Relaxed structures from a DFT study of CCHCHCC adsorbed on Mo(111)

They can include metastable forms and reference structures, such as a clean host or a free molecule. Learned potentials proposed many of the starting structures, and made any amorphous part.

A slab (C5H2Mo84), relaxed in rev-vdW-DF2 with the first 42 atoms held:
91
Lattice="11.7814 0 0 -5.8907 10.203 0 0 0 25" pbc="T T F"
Mo 9.257 0.486 6
Mo 1.683 1.943 6
Mo 5.891 3.401 6
Mo -1.683 4.859 6
Mo 2.525 6.316 6
Mo 6.732 7.774 6
Mo -0.841 9.231 6
Mo 6.732 0.972 6.909
Mo -0.841 2.429 6.909
Mo 3.366 3.887 6.909
Mo 7.574 5.344 6.909
Mo 0 6.802 6.909
Mo 4.208 8.26 6.909
Mo -3.366 9.717 6.909
Mo 0 0 7.818
Mo 4.208 1.458 7.818
Mo 8.415 2.915 7.818
Mo 0.842 4.373 7.818
Mo 5.049 5.83 7.818
Mo -2.525 7.288 7.818
Mo 1.683 8.745 7.818
Mo 9.257 0.486 8.727
Mo 1.683 1.943 8.727
Mo 5.891 3.401 8.727
Mo -1.683 4.859 8.727
Mo 2.525 6.316 8.727
Mo 6.732 7.774 8.727
Mo -0.841 9.231 8.727
Mo 6.732 0.972 9.636
Mo -0.841 2.429 9.636
Mo 3.366 3.887 9.636
Mo 7.574 5.344 9.636
Mo 0 6.802 9.636
Mo 4.208 8.26 9.636
Mo -3.366 9.717 9.636
Mo 0 0 10.545
Mo 4.208 1.458 10.545
Mo 8.415 2.915 10.545
Mo 0.842 4.373 10.545
Mo 5.049 5.83 10.545
Mo -2.525 7.288 10.545
Mo 1.683 8.745 10.545
Mo 9.26 0.498 11.469
Mo 1.678 1.939 11.465
Mo 5.893 3.406 11.466
Mo -1.681 4.85 11.471
Mo 2.518 6.324 11.459
Mo 6.732 7.779 11.462
Mo -0.842 9.233 11.459
Mo 7.582 5.34 12.342
Mo 6.741 0.973 12.397
Mo -0.842 2.439 12.419
Mo 3.364 3.877 12.389
Mo -0.009 6.787 12.401
Mo 4.205 8.262 12.391
Mo -3.362 9.712 12.392
Mo 4.204 1.449 13.286
Mo 8.418 2.945 13.314
Mo 0.846 4.363 13.3
Mo 5.009 5.849 13.278
Mo -2.525 7.261 13.264
Mo 1.675 8.76 13.286
Mo 5.879 10.186 13.308
Mo 2.505 6.308 14.247
Mo 6.8 7.815 14.238
Mo 9.269 0.534 14.286
Mo 1.681 1.934 14.278
Mo 5.867 3.366 14.258
Mo -0.836 9.216 14.27
Mo -1.634 4.889 14.456
Mo 6.749 0.987 15.025
Mo -0.803 2.401 15.049
Mo 3.365 3.865 15.017
Mo 7.414 5.346 14.959
Mo 0.07 6.841 15.044
Mo -3.309 9.762 15.032
Mo 4.099 8.278 15.053
Mo 4.21 1.453 15.761
Mo 8.457 2.984 15.78
Mo 0.882 4.354 15.756
Mo 5.006 5.893 15.777
Mo -2.435 7.301 15.811
Mo 1.642 8.78 15.78
Mo 5.916 10.093 15.802
C -2.774 5.119 16.312
C 5.863 7.936 16.267
C 6.875 6.94 16.526
C -2.888 5.889 17.536
C -3.918 6.88 17.59
H -2.177 5.796 18.365
H -3.986 7.565 18.442

A slab (C5H2Mo84), relaxed in rev-vdW-DF2 with the first 42 atoms held:
91
Lattice="11.7814 0 0 -5.8907 10.203 0 0 0 25" pbc="T T F"
Mo 9.257 0.486 6
Mo 1.683 1.943 6
Mo 5.891 3.401 6
Mo -1.683 4.859 6
Mo 2.525 6.316 6
Mo 6.732 7.774 6
Mo -0.841 9.231 6
Mo 6.732 0.972 6.909
Mo -0.841 2.429 6.909
Mo 3.366 3.887 6.909
Mo 7.574 5.344 6.909
Mo 0 6.802 6.909
Mo 4.208 8.26 6.909
Mo -3.366 9.717 6.909
Mo 0 0 7.818
Mo 4.208 1.458 7.818
Mo 8.415 2.915 7.818
Mo 0.842 4.373 7.818
Mo 5.049 5.83 7.818
Mo -2.525 7.288 7.818
Mo 1.683 8.745 7.818
Mo 9.257 0.486 8.727
Mo 1.683 1.943 8.727
Mo 5.891 3.401 8.727
Mo -1.683 4.859 8.727
Mo 2.525 6.316 8.727
Mo 6.732 7.774 8.727
Mo -0.841 9.231 8.727
Mo 6.732 0.972 9.636
Mo -0.841 2.429 9.636
Mo 3.366 3.887 9.636
Mo 7.574 5.344 9.636
Mo 0 6.802 9.636
Mo 4.208 8.26 9.636
Mo -3.366 9.717 9.636
Mo 0 0 10.545
Mo 4.208 1.458 10.545
Mo 8.415 2.915 10.545
Mo 0.842 4.373 10.545
Mo 5.049 5.83 10.545
Mo -2.525 7.288 10.545
Mo 1.683 8.745 10.545
Mo 9.26 0.489 11.467
Mo 1.681 1.943 11.46
Mo 5.884 3.402 11.454
Mo -1.68 4.856 11.466
Mo 2.525 6.314 11.47
Mo 6.731 7.787 11.471
Mo -0.842 9.225 11.463
Mo 6.739 0.965 12.387
Mo -0.84 2.42 12.391
Mo 3.363 3.875 12.403
Mo 7.574 5.347 12.382
Mo 0.003 6.799 12.396
Mo 4.208 8.258 12.397
Mo -3.358 9.723 12.364
Mo 0.024 0.01 13.314
Mo 4.208 1.438 13.262
Mo 8.385 2.922 13.282
Mo 0.838 4.362 13.309
Mo 5.041 5.827 13.292
Mo -2.53 7.298 13.3
Mo 1.687 8.741 13.303
Mo 1.721 1.909 14.23
Mo 5.874 3.378 14.236
Mo -1.678 4.885 14.245
Mo 6.71 7.791 14.23
Mo 9.258 0.468 14.251
Mo 2.507 6.311 14.258
Mo -0.812 9.244 14.252
Mo 6.734 0.963 15.018
Mo -0.99 2.471 15.043
Mo 7.559 5.356 14.995
Mo -0.011 6.817 15.037
Mo 4.194 8.241 15.027
Mo 3.409 3.934 15.07
Mo -3.314 9.631 15.114
Mo 4.208 1.469 15.806
Mo 8.338 2.943 15.764
Mo 0.884 4.306 15.8
Mo 5.057 5.842 15.76
Mo -2.539 7.23 15.777
Mo 1.694 8.738 15.759
Mo 0.057 0.076 15.909
C 0.753 2.137 16.187
C 2.068 2.593 16.584
C -4.208 9.963 17.004
C 2.878 1.867 17.55
C 2.714 0.439 17.672
H 3.496 2.405 18.278
H -2.524 10.114 18.379

A slab (C5H2Mo84), relaxed in rev-vdW-DF2 with the first 42 atoms held:
91
Lattice="11.7814 0 0 -5.8907 10.203 0 0 0 25" pbc="T T F"
Mo 9.257 0.486 6
Mo 1.683 1.943 6
Mo 5.891 3.401 6
Mo -1.683 4.859 6
Mo 2.525 6.316 6
Mo 6.732 7.774 6
Mo -0.841 9.231 6
Mo 6.732 0.972 6.909
Mo -0.841 2.429 6.909
Mo 3.366 3.887 6.909
Mo 7.574 5.344 6.909
Mo 0 6.802 6.909
Mo 4.208 8.26 6.909
Mo -3.366 9.717 6.909
Mo 0 0 7.818
Mo 4.208 1.458 7.818
Mo 8.415 2.915 7.818
Mo 0.842 4.373 7.818
Mo 5.049 5.83 7.818
Mo -2.525 7.288 7.818
Mo 1.683 8.745 7.818
Mo 9.257 0.486 8.727
Mo 1.683 1.943 8.727
Mo 5.891 3.401 8.727
Mo -1.683 4.859 8.727
Mo 2.525 6.316 8.727
Mo 6.732 7.774 8.727
Mo -0.841 9.231 8.727
Mo 6.732 0.972 9.636
Mo -0.841 2.429 9.636
Mo 3.366 3.887 9.636
Mo 7.574 5.344 9.636
Mo 0 6.802 9.636
Mo 4.208 8.26 9.636
Mo -3.366 9.717 9.636
Mo 0 0 10.545
Mo 4.208 1.458 10.545
Mo 8.415 2.915 10.545
Mo 0.842 4.373 10.545
Mo 5.049 5.83 10.545
Mo -2.525 7.288 10.545
Mo 1.683 8.745 10.545
Mo 9.263 0.499 11.469
Mo 1.68 1.937 11.467
Mo 5.882 3.403 11.47
Mo -1.689 4.859 11.464
Mo 2.524 6.324 11.454
Mo 6.744 7.769 11.472
Mo -0.845 9.228 11.466
Mo -0.005 6.797 12.321
Mo 6.727 0.969 12.399
Mo -0.829 2.426 12.404
Mo 3.358 3.885 12.392
Mo 7.57 5.337 12.392
Mo 4.215 8.266 12.385
Mo -3.363 9.712 12.407
Mo 4.193 1.466 13.312
Mo 8.409 2.918 13.298
Mo 0.838 4.395 13.277
Mo 5.034 5.827 13.296
Mo -2.503 7.256 13.342
Mo 1.687 8.759 13.287
Mo -5.884 10.197 13.303
Mo -1.647 4.833 14.199
Mo 2.534 6.302 14.204
Mo -0.864 9.253 14.23
Mo 9.243 0.506 14.261
Mo 1.678 1.968 14.252
Mo 5.859 3.373 14.261
Mo 6.759 7.789 14.262
Mo 6.713 0.947 15.039
Mo 0.076 6.886 15.031
Mo 4.205 8.264 15.002
Mo -3.35 9.704 15.046
Mo -0.798 2.356 15.081
Mo 3.314 3.907 15.051
Mo 7.459 5.354 15.055
Mo 4.176 1.458 15.759
Mo 8.449 2.944 15.785
Mo 4.996 5.857 15.769
Mo 1.716 8.768 15.774
Mo 5.889 10.162 15.768
Mo 0.78 4.432 15.949
Mo -2.431 7.098 15.863
C -2.557 4.981 16.201
C -1.588 3.976 16.604
C -0.061 6.317 16.897
C -0.65 4.107 17.704
C -0.022 5.376 17.934
H -0.508 3.279 18.403
H 0.585 5.53 18.835
